Relaxed point defects in TiSnO4 (Cmmm)

Each is one defect in a periodic cell, named by the atoms that it adds and removes. Nearby atoms may have rearranged, and its site needn't be the most stable one. Unless it was free, the lattice is the bulk crystal's, which may come from another functional.

Pd in place of one Ti atom (O52PdSn13Ti12, charge +2), loosely relaxed in r2SCAN:
78
Lattice="-6.6187 6.6434 3.0713 3.3094 3.3217 9.214 3.3094 9.9651 0" pbc="T T T"
Sn -0.003 3.325 1.523
O -0.009 5.398 1.527
O -0.018 7.891 1.542
Sn 0.005 9.969 1.532
O -0.018 12.043 1.536
O -0.005 1.244 1.556
Ti -3.303 9.952 3.017
O -1.354 3.31 3.056
O 1.339 3.312 3.059
O -4.651 6.642 3.066
O -1.987 6.645 3.065
Ti -0.016 6.651 3.084
O 1.949 6.652 3.064
O -5.272 9.95 3.061
O -1.352 9.961 3.064
O 1.34 9.969 3.075
Ti 3.304 9.969 3.145
O -1.97 13.309 3.068
Ti -0.006 13.284 3.052
Sn -0.013 3.33 4.593
O -0.01 5.399 4.597
Sn -3.324 6.641 4.61
Sn 3.302 6.643 4.597
O -0.007 7.888 4.603
O -3.311 8.719 4.598
O 3.304 8.718 4.611
Sn -0.011 9.964 4.606
O -3.317 11.215 4.591
O 3.303 11.216 4.607
O -0.013 12.043 4.596
Sn -3.319 13.288 4.602
O 0.005 14.53 4.601
O -3.32 15.367 4.629
O 1.342 3.325 6.123
O -1.967 6.646 6.136
Ti -0.013 6.639 6.147
O 1.96 6.634 6.138
Ti -3.316 9.961 6.07
O -1.357 9.966 6.138
O 1.346 9.967 6.136
O -1.969 13.301 6.133
Ti 0.001 13.295 6.111
O 1.956 13.284 6.135
O -1.357 16.605 6.146
Ti 3.304 9.971 6.193
O 3.307 4.563 7.643
O -0.017 5.401 7.669
Sn 3.308 6.642 7.669
O 0.001 7.889 7.675
O -3.315 8.716 7.663
O 3.307 8.718 7.682
Sn -0.002 9.967 7.669
O -3.318 11.214 7.659
O 3.299 11.211 7.672
O -0.005 12.043 7.668
Sn 3.314 13.292 7.663
O -0.001 14.533 7.677
Sn 0.002 16.605 7.673
Ti -3.319 9.963 9.124
Ti -0.007 6.645 9.206
O 1.959 6.622 9.204
O -1.355 9.963 9.197
O 1.342 9.971 9.206
Ti 3.294 9.978 9.241
O 5.26 9.981 9.211
O -1.964 13.281 9.205
Ti 0.001 13.278 9.173
O 1.973 13.284 9.205
O 4.64 13.287 9.207
Pd 6.612 13.282 9.205
O -1.349 16.617 9.211
O 1.339 16.621 9.215
O 0.006 7.887 10.732
Sn -0.016 9.961 10.735
O 0.005 12.04 10.733
O -0.003 14.533 10.744
O -0.008 18.685 10.71
Sn -0.008 16.606 10.751

Pd in place of one Ti atom (O52PdSn13Ti12, charge -1, atomic moments summing to 1 μB), loosely relaxed in r2SCAN:
78
Lattice="-6.6187 6.6434 3.0713 3.3094 3.3217 9.214 3.3094 9.9651 0" pbc="T T T"
Sn 0 3.312 1.526
O 0.004 5.39 1.526
Sn 0.002 9.968 1.541
O -0.012 12.047 1.549
O -0.003 1.248 1.599
O -0.006 7.886 1.555
Ti -0.002 6.642 3.049
Ti 3.309 9.912 3.037
O -1.348 3.323 3.068
O 1.339 3.313 3.065
Pd -6.618 6.642 3.07
O -4.607 6.639 3.07
O -1.962 6.626 3.068
O 1.951 6.592 3.087
O -5.278 9.94 3.058
Ti -3.312 9.953 3.096
O -1.353 9.961 3.067
O 1.331 9.976 3.087
O -1.965 13.306 3.081
Ti -0.002 13.267 3.076
Sn -0.005 3.321 4.602
O -0.008 5.392 4.622
Sn -3.311 6.635 4.612
O -0.013 7.885 4.592
O -3.298 8.712 4.598
O 3.313 8.714 4.645
Sn -0.008 9.957 4.607
O -3.317 11.191 4.581
O 3.303 11.217 4.644
O -0.002 12.037 4.595
Sn -3.311 13.234 4.624
O 0.006 14.524 4.622
O -3.31 15.252 4.83
O 1.337 3.314 6.125
O -1.958 6.649 6.14
Ti 0.002 6.632 6.128
O 1.954 6.698 6.126
O -1.344 9.969 6.141
O 1.346 9.96 6.142
Ti 3.315 9.999 6.095
O 1.959 13.28 6.142
Ti -3.314 9.929 6.188
O -1.952 13.231 6.156
Ti 0 13.295 6.156
O -1.336 16.614 6.158
O 3.311 4.677 7.453
O -3.302 8.711 7.639
O -3.312 11.215 7.638
O -0.005 5.404 7.66
Sn 3.312 6.694 7.659
O 0.003 7.891 7.688
O 3.319 8.737 7.702
Sn 0.009 9.971 7.676
O 3.299 11.216 7.685
O 0.014 12.043 7.691
Sn -3.308 13.286 7.677
Sn 3.312 13.294 7.672
O 0.009 14.537 7.661
Sn 0.007 16.607 7.68
O 1.967 6.622 9.202
Ti 0.004 6.661 9.209
Ti -3.308 10.017 9.245
O -1.33 9.952 9.196
O 1.355 9.967 9.216
Ti 3.314 9.975 9.187
O 5.28 9.989 9.225
O -1.949 13.336 9.196
Ti 0.004 13.288 9.234
O 1.963 13.302 9.215
O 4.608 13.289 9.214
O -1.337 16.616 9.217
O 1.349 16.606 9.215
O 0.013 7.882 10.734
Sn -0.001 9.96 10.743
O 0.008 12.043 10.728
O 0.005 18.681 10.683
O -0.002 14.539 10.757
Sn 0.001 16.617 10.757

Pd in place of one Ti atom (O128PdSn32Ti31, charge +1, atomic moments summing to 0.9 μB), loosely relaxed in r2SCAN:
192
Lattice="0 13.2868 0 0 6.6434 -12.2853 -13.2375 6.6434 0" pbc="T T T"
O -5.273 9.965 -12.284
O -11.268 13.285 -12.284
O -8.603 13.285 -12.284
O -1.962 13.286 -12.284
Ti 0 13.285 -12.283
O -11.892 16.593 -12.284
O -5.273 16.607 -12.284
O -11.276 19.929 -12.284
O -8.577 19.929 -12.284
O -4.635 19.931 -12.284
O -7.965 23.251 -12.284
Sn 0 9.966 -10.753
O -3.303 11.207 -10.75
O 0.001 12.039 -10.752
Sn -3.313 13.286 -10.751
O -6.625 14.53 -10.75
O -0.001 14.532 -10.752
O -3.303 15.366 -10.75
Sn -0.001 16.605 -10.752
O -9.934 17.85 -10.75
O -6.612 18.686 -10.75
Sn -9.924 19.929 -10.751
O -9.934 22.009 -10.75
O 0 7.885 -10.707
O -3.31 8.718 -10.745
Sn -6.619 9.965 -10.748
O -9.927 11.211 -10.745
O -6.625 12.042 -10.75
Sn -9.934 13.286 -10.737
O -9.926 15.36 -10.745
Sn -6.619 16.608 -10.748
O -3.312 17.855 -10.745
O 0 18.687 -10.71
Sn -3.304 19.93 -10.736
O -6.613 21.174 -10.75
O -1.958 6.642 -9.198
Ti -9.925 9.966 -9.213
O -7.965 9.962 -9.213
O -5.272 9.967 -9.213
Ti -3.312 9.963 -9.213
O -1.341 9.953 -9.214
O -11.279 13.286 -9.198
O -8.584 13.285 -9.207
Ti -6.62 13.286 -9.213
O -4.656 13.287 -9.216
O -1.96 13.286 -9.218
Ti 0 13.286 -9.223
O -11.896 16.596 -9.214
Ti -9.924 16.605 -9.214
O -7.965 16.611 -9.212
O -5.273 16.605 -9.212
Ti -3.314 16.61 -9.214
O -1.343 16.62 -9.215
O -11.277 19.93 -9.218
O -8.581 19.929 -9.215
Ti -6.618 19.93 -9.213
O -4.654 19.931 -9.207
O -11.896 23.263 -9.215
Ti 0 6.644 -9.148
O 0 5.394 -7.666
Sn -3.312 6.642 -7.669
O -6.617 7.888 -7.677
O 0 7.891 -7.666
O -3.308 8.719 -7.676
Sn -6.619 9.965 -7.677
Sn 0.001 9.972 -7.677
O -9.929 11.21 -7.676
O -3.304 11.208 -7.679
O -6.62 12.042 -7.677
O 0 12.043 -7.685
Sn -9.926 13.286 -7.668
Sn -3.309 13.286 -7.683
O -6.622 14.531 -7.677
O 0 14.529 -7.686
O -9.928 15.362 -7.676
O -3.303 15.364 -7.68
Sn -6.619 16.608 -7.677
Sn -0.001 16.601 -7.679
O -9.935 17.851 -7.679
O -3.31 17.853 -7.675
O -6.615 18.685 -7.677
Sn -9.928 19.929 -7.683
O -9.934 22.007 -7.679
Ti 0 13.288 -6.161
Ti -6.619 6.643 -6.141
O -4.655 6.643 -6.135
O -1.959 6.642 -6.134
Ti 0 6.641 -6.116
O -11.895 9.964 -6.142
Ti -9.927 9.964 -6.142
O -7.966 9.965 -6.142
O -5.271 9.964 -6.141
Ti -3.311 9.964 -6.142
O -1.343 9.963 -6.142
O -11.278 13.286 -6.134
O -8.583 13.285 -6.135
Ti -6.618 13.286 -6.141
O -4.655 13.287 -6.148
O -1.96 13.286 -6.148
O -11.894 16.606 -6.141
Ti -9.926 16.608 -6.141
O -7.966 16.609 -6.141
O -5.272 16.607 -6.141
Ti -3.311 16.608 -6.141
O -1.343 16.608 -6.141
O -11.278 19.93 -6.149
O -8.582 19.929 -6.148
Sn 0 3.323 -4.604
O -3.304 4.565 -4.604
O 0 5.398 -4.598
Sn -3.309 6.643 -4.599
O -6.622 7.888 -4.606
O 0 7.884 -4.598
O -9.928 8.719 -4.608
O -3.303 8.72 -4.604
Sn -6.619 9.965 -4.606
Sn -0.001 9.958 -4.605
O -9.934 11.208 -4.604
O -3.309 11.209 -4.607
O -6.616 12.041 -4.606
O 0 12.037 -4.618
Sn -9.929 13.285 -4.599
Sn -3.312 13.286 -4.614
O -6.617 14.531 -4.606
O 0 14.533 -4.62
O -9.933 15.363 -4.604
O -3.308 15.363 -4.607
Sn -6.619 16.608 -4.605
O -9.93 17.852 -4.607
O -6.62 18.685 -4.606
Sn -9.925 19.93 -4.615
O -1.342 3.31 -3.068
O -8.583 6.642 -3.075
Ti -6.621 6.643 -3.07
O -4.656 6.643 -3.068
O -1.96 6.642 -3.065
Ti 0 6.641 -3.057
O -11.895 9.953 -3.068
Ti -9.924 9.962 -3.069
O -7.965 9.967 -3.07
O -5.273 9.961 -3.07
Ti -3.313 9.966 -3.069
O -1.342 9.974 -3.069
O -11.278 13.286 -3.065
O -8.581 13.286 -3.067
Ti -6.617 13.286 -3.07
O -4.654 13.287 -3.076
O -1.96 13.286 -3.084
Ti 0 13.28 -3.124
O -11.896 16.617 -3.069
Ti -9.925 16.609 -3.069
O -7.965 16.605 -3.07
O -5.273 16.611 -3.07
Ti -3.312 16.606 -3.069
O -11.277 19.93 -3.084
O 0 1.242 -1.573
O 0 12.041 -1.577
Sn 0.001 3.324 -1.53
O -3.304 4.564 -1.533
O -6.625 5.398 -1.533
O 0.001 5.396 -1.53
Sn -9.933 6.642 -1.546
Sn -3.313 6.643 -1.532
O -6.625 7.887 -1.533
O -0.001 7.888 -1.53
O -9.925 8.717 -1.538
O -3.303 8.722 -1.532
Sn -6.619 9.965 -1.535
Sn -0.001 9.96 -1.531
O -9.934 11.206 -1.532
O -3.312 11.212 -1.538
O -6.612 12.042 -1.533
Sn -9.925 13.285 -1.532
Sn -3.304 13.286 -1.547
O -6.613 14.531 -1.533
O -9.934 15.365 -1.532
O -3.311 15.361 -1.538
Sn -6.619 16.608 -1.534
O -9.927 17.854 -1.538
Pd -0.001 -0.001 0.001
Ti -3.314 3.316 0.001
O -1.344 3.307 0.001
Ti -6.626 6.642 0.001
O -4.66 6.643 0.001
Ti -9.923 9.958 0.001
O -7.965 9.965 0.001
Ti -3.315 9.971 0.001
O -1.345 9.979 0.001
Ti -6.611 13.287 0.001
O -1.971 13.286 0.001
O -11.894 16.622 0.001
Ti -9.924 16.613 0.001

Co in place of one Ti atom (CoO52Sn13Ti12, charge -1), loosely relaxed in r2SCAN:
78
Lattice="-6.6187 6.6434 3.0713 3.3094 3.3217 9.214 3.3094 9.9651 0" pbc="T T T"
O 0.003 1.235 1.517
Sn 0.005 3.308 1.531
O -0.002 5.387 1.541
O -0.007 7.882 1.539
Sn 0.046 9.959 1.524
O 0.002 12.043 1.535
Ti -0.015 6.642 3.032
Ti 3.311 9.967 2.951
O -1.345 3.306 3.066
O 1.345 3.308 3.07
O -4.696 6.64 3.071
O -1.987 6.64 3.068
O 1.961 6.655 3.069
O -5.266 9.972 3.069
Ti -3.294 9.968 3.133
O -1.332 9.974 3.055
O 1.352 9.961 3.085
O -1.962 13.282 3.07
Ti -0.003 13.288 3.075
Sn -0.007 3.324 4.607
O -0.003 5.395 4.599
Sn -3.352 6.644 4.593
Sn 3.31 6.645 4.605
O -0.007 7.887 4.605
O -3.303 8.723 4.598
O 3.315 8.714 4.616
Sn -0.005 9.964 4.605
O -3.305 11.22 4.602
O 3.306 11.215 4.611
O 0.005 12.04 4.611
Sn -3.314 13.299 4.604
O 0.009 14.527 4.609
O -3.309 15.372 4.59
O 1.353 3.323 6.127
O -1.974 6.641 6.124
Ti -0.01 6.642 6.125
O 1.964 6.628 6.143
O -1.345 9.968 6.143
O 1.346 9.959 6.138
Ti 3.309 9.969 6.058
O -1.962 13.3 6.138
Ti -3.308 9.964 6.228
Ti 0.012 13.286 6.163
O 1.975 13.288 6.159
O -1.35 16.606 6.155
O 3.311 4.555 7.692
O -0.007 5.401 7.674
Sn 3.315 6.629 7.679
O -0.003 7.888 7.67
O -3.305 8.715 7.672
O 3.306 8.708 7.682
Sn 0.007 9.966 7.676
O -3.312 11.217 7.668
O 3.304 11.205 7.682
O 0.009 12.042 7.677
Sn 3.353 13.283 7.689
O 0.005 14.534 7.683
Sn 0.008 16.606 7.676
Ti 0.004 6.64 9.212
O 1.964 6.646 9.212
O -1.35 9.967 9.197
O 1.332 9.955 9.228
Ti 3.295 9.955 9.156
O 5.268 9.956 9.213
O -1.959 13.272 9.213
O 1.989 13.287 9.215
O 4.697 13.288 9.212
O -1.343 16.622 9.213
O 1.347 16.624 9.216
Ti -3.308 9.962 9.331
Ti 0.016 13.289 9.257
O -0.001 7.885 10.748
O 0.008 12.046 10.744
O 0.003 14.542 10.739
Sn -0.044 9.968 10.761
Sn -0.003 16.62 10.751
O -0.001 18.694 10.764
Co -3.309 9.964 12.284

Co in place of one Ti atom (CoO52Sn13Ti12, charge -3, atomic moments summing to 3.9 μB), loosely relaxed in r2SCAN:
78
Lattice="-6.6187 6.6434 3.0713 3.3094 3.3217 9.214 3.3094 9.9651 0" pbc="T T T"
Sn 0.001 3.323 1.542
O 0.002 5.387 1.528
O -0.003 7.89 1.538
Sn 0.033 9.964 1.523
O 0.003 12.033 1.544
O -0.002 1.305 1.666
Ti 3.309 9.959 2.962
O -1.353 3.355 3.083
O 1.348 3.352 3.079
Co -6.618 6.643 3.07
O -4.646 6.646 3.072
O -1.959 6.639 3.069
Ti -0.01 6.643 3.063
O 1.955 6.615 3.081
O -5.275 9.962 3.068
Ti -3.303 9.958 3.096
O -1.343 9.965 3.055
O 1.337 9.962 3.09
O -1.969 13.29 3.071
Ti -0.004 13.294 3.071
Sn -0.007 3.32 4.611
O -0.006 5.388 4.613
Sn -3.34 6.647 4.595
O -0.012 7.901 4.599
O -3.303 8.722 4.603
O 3.305 8.706 4.638
Sn -0.006 9.966 4.604
O -3.306 11.215 4.592
O 3.306 11.222 4.647
O 0.004 12.03 4.606
Sn -3.31 13.277 4.616
O 0 14.54 4.619
O -3.309 15.298 4.737
O 1.341 3.323 6.122
O -1.967 6.645 6.123
Ti -0.005 6.64 6.135
O 1.957 6.674 6.132
O -1.342 9.971 6.14
O 1.344 9.957 6.143
Ti 3.312 9.965 6.073
Ti 0.007 13.288 6.148
Ti -3.311 9.965 6.21
O -1.955 13.255 6.151
O 1.969 13.283 6.16
O -1.34 16.606 6.161
O 3.31 4.631 7.546
O -3.304 8.706 7.636
O -3.303 11.223 7.644
O 0.002 5.389 7.663
Sn 3.312 6.651 7.668
O -0.003 7.899 7.677
O 3.308 8.713 7.691
Sn 0.007 9.962 7.678
O 3.305 11.206 7.68
O 0.013 12.028 7.684
Sn -3.308 13.287 7.676
Sn 3.342 13.282 7.687
O 0.008 14.541 7.67
Sn 0.008 16.609 7.672
Ti 0.005 6.634 9.212
O 1.971 6.639 9.212
O -1.335 9.967 9.193
O 1.344 9.963 9.228
Ti 3.305 9.969 9.188
O 5.277 9.966 9.215
O -1.954 13.314 9.201
Ti 0.012 13.286 9.221
O 1.961 13.29 9.214
O 4.647 13.283 9.211
O -1.346 16.577 9.204
O 1.354 16.573 9.199
Ti -3.307 9.969 9.321
O 0.003 18.624 10.617
O -0.001 7.896 10.739
O 0.004 12.039 10.745
Sn 0 16.605 10.74
Sn -0.032 9.964 10.761
O -0.001 14.541 10.755

Co in place of one Ti atom (CoO52Sn13Ti12, charge -2, atomic moments summing to 3 μB), loosely relaxed in r2SCAN:
78
Lattice="-6.6187 6.6434 3.0713 3.3094 3.3217 9.214 3.3094 9.9651 0" pbc="T T T"
Sn 0.002 3.328 1.544
O 0.002 5.394 1.537
O -0.003 7.886 1.545
Sn 0.029 9.965 1.525
O 0.003 12.047 1.542
O -0.002 1.308 1.661
Ti 3.309 9.963 2.947
Ti -0.006 6.644 3.025
O -1.355 3.36 3.085
O 1.348 3.355 3.082
Co -6.618 6.643 3.07
O -4.642 6.639 3.068
O -1.957 6.633 3.068
O 1.956 6.614 3.081
O -5.274 9.967 3.07
Ti -3.308 9.955 3.141
O -1.344 9.968 3.056
O 1.335 9.966 3.089
O -1.966 13.285 3.068
Ti -0.005 13.293 3.082
Sn -0.006 3.327 4.614
O -0.004 5.4 4.616
Sn -3.338 6.64 4.594
O -0.01 7.892 4.602
O -3.302 8.719 4.595
O 3.303 8.707 4.637
Sn -0.006 9.965 4.604
O -3.304 11.215 4.586
O 3.306 11.227 4.646
O 0.006 12.039 4.603
Sn -3.312 13.28 4.613
O -0.003 14.524 4.615
O -3.311 15.301 4.73
Ti 3.315 9.967 6.043
O 1.34 3.328 6.127
O -1.965 6.639 6.122
Ti -0.002 6.644 6.114
O 1.956 6.674 6.134
O -1.341 9.97 6.139
O 1.343 9.958 6.143
O -1.954 13.255 6.148
Ti -3.313 9.963 6.242
Ti 0.003 13.282 6.174
O 1.967 13.29 6.16
O -1.338 16.601 6.155
O 3.313 4.628 7.553
O -3.304 8.702 7.637
O -3.301 11.223 7.646
O 0.004 5.404 7.667
Sn 3.314 6.649 7.669
O -0.004 7.889 7.68
O 3.306 8.714 7.697
Sn 0.008 9.963 7.678
O 3.304 11.208 7.687
O 0.012 12.036 7.679
Sn -3.308 13.287 7.677
Sn 3.339 13.288 7.689
O 0.005 14.528 7.667
Sn 0.007 16.602 7.668
Ti 3.309 9.972 9.145
Ti 0.006 6.635 9.206
O 1.967 6.643 9.214
O -1.334 9.963 9.193
O 1.345 9.96 9.227
O 5.275 9.961 9.212
O -1.954 13.314 9.202
O 1.959 13.295 9.215
O 4.643 13.289 9.214
O -1.347 16.574 9.2
O 1.356 16.569 9.197
Ti -3.308 9.965 9.337
Ti 0.008 13.286 9.262
O 0.003 18.621 10.622
O -0.002 7.881 10.741
O 0.004 12.043 10.738
O -0.001 14.535 10.745
Sn -0.001 16.601 10.739
Sn -0.028 9.962 10.757

Co in place of one Ti atom (CoO128Sn32Ti31, charge +1, atomic moments summing to 1.9 μB), loosely relaxed in r2SCAN:
192
Lattice="0 13.2868 0 0 6.6434 -12.2853 -13.2375 6.6434 0" pbc="T T T"
Co 0 6.645 -12.284
O -0.001 7.835 -10.833
O -3.3 8.717 -10.752
Sn 0.001 9.95 -10.761
O -9.937 11.213 -10.752
O -6.632 12.043 -10.753
O 0.001 12.036 -10.752
Sn -3.316 13.287 -10.75
O -6.632 14.531 -10.753
O -0.001 14.538 -10.752
O -9.936 15.36 -10.752
Sn 0 16.625 -10.76
O -3.302 17.856 -10.752
O -6.605 18.686 -10.754
Sn -9.921 19.93 -10.75
O -6.606 21.174 -10.753
O -13.236 25.383 -10.832
Sn -6.619 9.965 -10.75
O -3.308 11.208 -10.747
Sn -9.96 13.286 -10.747
O -3.307 15.366 -10.747
Sn -6.619 16.609 -10.749
O -9.93 17.851 -10.747
Sn -3.277 19.93 -10.747
O -9.929 22.009 -10.747
O -1.947 6.642 -9.209
O -1.337 9.929 -9.224
Ti -9.924 9.968 -9.215
O -7.966 9.965 -9.214
O -5.271 9.966 -9.215
Ti -3.313 9.962 -9.215
O -11.29 13.288 -9.209
O -8.596 13.287 -9.22
Ti -6.629 13.287 -9.215
O -4.662 13.287 -9.216
O -1.962 13.286 -9.219
Ti 0 13.286 -9.243
O -11.899 16.571 -9.224
Ti -9.924 16.605 -9.216
O -7.966 16.61 -9.214
O -5.271 16.607 -9.214
Ti -3.314 16.611 -9.215
O -1.338 16.646 -9.223
O -11.275 19.931 -9.219
O -8.575 19.93 -9.216
Ti -6.608 19.93 -9.215
O -4.641 19.93 -9.22
O -11.899 23.288 -9.223
Ti 0 6.644 -9.141
O 0 5.4 -7.676
Sn -3.316 6.643 -7.674
O -6.613 7.888 -7.679
O 0 7.887 -7.677
O -3.306 8.718 -7.677
Sn -6.619 9.965 -7.678
Sn 0 9.97 -7.681
O -9.931 11.212 -7.676
O -3.297 11.207 -7.683
O -6.624 12.042 -7.679
O 0.001 12.041 -7.687
Sn -9.921 13.287 -7.673
Sn -3.31 13.286 -7.684
O -6.626 14.532 -7.679
O 0 14.533 -7.687
O -9.93 15.362 -7.676
O -3.296 15.366 -7.683
Sn -6.619 16.609 -7.678
Sn 0 16.604 -7.682
O -9.941 17.851 -7.683
O -3.307 17.855 -7.676
O -6.612 18.685 -7.679
Sn -9.927 19.93 -7.684
O -9.94 22.01 -7.683
Ti 0 13.288 -6.185
Ti -6.619 6.643 -6.142
O -4.654 6.644 -6.135
O -1.959 6.643 -6.141
Ti 0 6.643 -6.095
O -11.896 9.964 -6.142
Ti -9.928 9.965 -6.142
O -7.967 9.966 -6.142
O -5.27 9.964 -6.142
Ti -3.309 9.965 -6.142
O -1.341 9.965 -6.142
O -11.278 13.287 -6.141
O -8.583 13.287 -6.135
Ti -6.619 13.287 -6.142
O -4.654 13.287 -6.15
O -1.959 13.286 -6.144
O -11.896 16.608 -6.142
Ti -9.928 16.609 -6.142
O -7.967 16.61 -6.142
O -5.27 16.608 -6.142
Ti -3.309 16.608 -6.142
O -1.341 16.609 -6.142
O -11.278 19.931 -6.144
O -8.583 19.93 -6.15
Sn 0 3.325 -4.603
O -3.297 4.564 -4.602
O 0.001 5.397 -4.597
Sn -3.31 6.643 -4.601
O -6.625 7.888 -4.606
O 0 7.889 -4.597
O -9.93 8.719 -4.608
O -3.296 8.723 -4.602
Sn -6.619 9.965 -4.607
Sn 0 9.96 -4.603
O -9.941 11.208 -4.602
O -3.307 11.212 -4.608
O -6.612 12.042 -4.606
O 0.001 12.042 -4.607
Sn -9.927 13.287 -4.601
Sn -3.316 13.287 -4.611
O -6.613 14.531 -4.606
O 0 14.529 -4.607
O -9.939 15.366 -4.602
O -3.306 15.361 -4.608
Sn -6.619 16.609 -4.607
O -9.931 17.856 -4.608
O -6.624 18.686 -4.605
Sn -9.921 19.931 -4.611
O -1.338 3.286 -3.061
O -8.596 6.643 -3.065
Ti -6.63 6.644 -3.07
O -4.662 6.644 -3.069
O -1.962 6.643 -3.066
O -11.899 9.928 -3.061
Ti -9.924 9.962 -3.069
O -7.966 9.967 -3.07
O -5.271 9.964 -3.07
Ti -3.314 9.968 -3.069
O -1.338 10.001 -3.062
O -11.275 13.288 -3.066
O -8.576 13.287 -3.069
Ti -6.608 13.287 -3.07
O -4.641 13.287 -3.065
O -1.948 13.287 -3.076
Ti 0 13.281 -3.138
O -11.899 16.643 -3.062
Ti -9.924 16.612 -3.069
O -7.966 16.608 -3.07
O -5.271 16.609 -3.07
Ti -3.313 16.606 -3.069
O -11.29 19.932 -3.076
Ti 0 6.643 -3.04
O -0.001 1.192 -1.451
Sn 0 3.306 -1.524
O -3.308 4.564 -1.538
O -6.631 5.399 -1.531
O 0.001 5.392 -1.532
Sn -9.96 6.644 -1.538
Sn -3.316 6.643 -1.534
O -6.632 7.888 -1.531
O -0.001 7.895 -1.532
O -9.936 8.717 -1.533
O -3.307 8.723 -1.537
Sn -6.619 9.965 -1.535
Sn 0 9.982 -1.525
O -9.93 11.208 -1.538
O -3.302 11.213 -1.533
O -6.605 12.043 -1.531
Sn -9.921 13.287 -1.534
Sn -3.278 13.287 -1.538
O -6.606 14.531 -1.531
O -9.929 15.366 -1.538
O -3.3 15.361 -1.532
Sn -6.619 16.609 -1.535
O -9.937 17.857 -1.533
O -13.236 18.739 -1.456
O -5.272 3.326 0
Ti -3.313 3.325 0
O -1.349 3.327 0
O -11.347 6.644 0
O -8.628 6.643 0
Ti -6.632 6.644 0
O -4.667 6.644 0.001
O -1.966 6.643 0
Ti 0 6.644 0.001
O -11.888 9.968 0
Ti -9.923 9.968 0
O -7.965 9.971 0
O -5.272 9.96 0
Ti -3.314 9.963 0
O -1.349 9.963 0.001
O -11.271 13.288 0
O -8.57 13.287 0
Ti -6.605 13.287 0
O -4.609 13.287 0
O -1.89 13.285 0
O -11.889 16.604 0
Ti -9.924 16.606 0
O -7.965 16.604 0
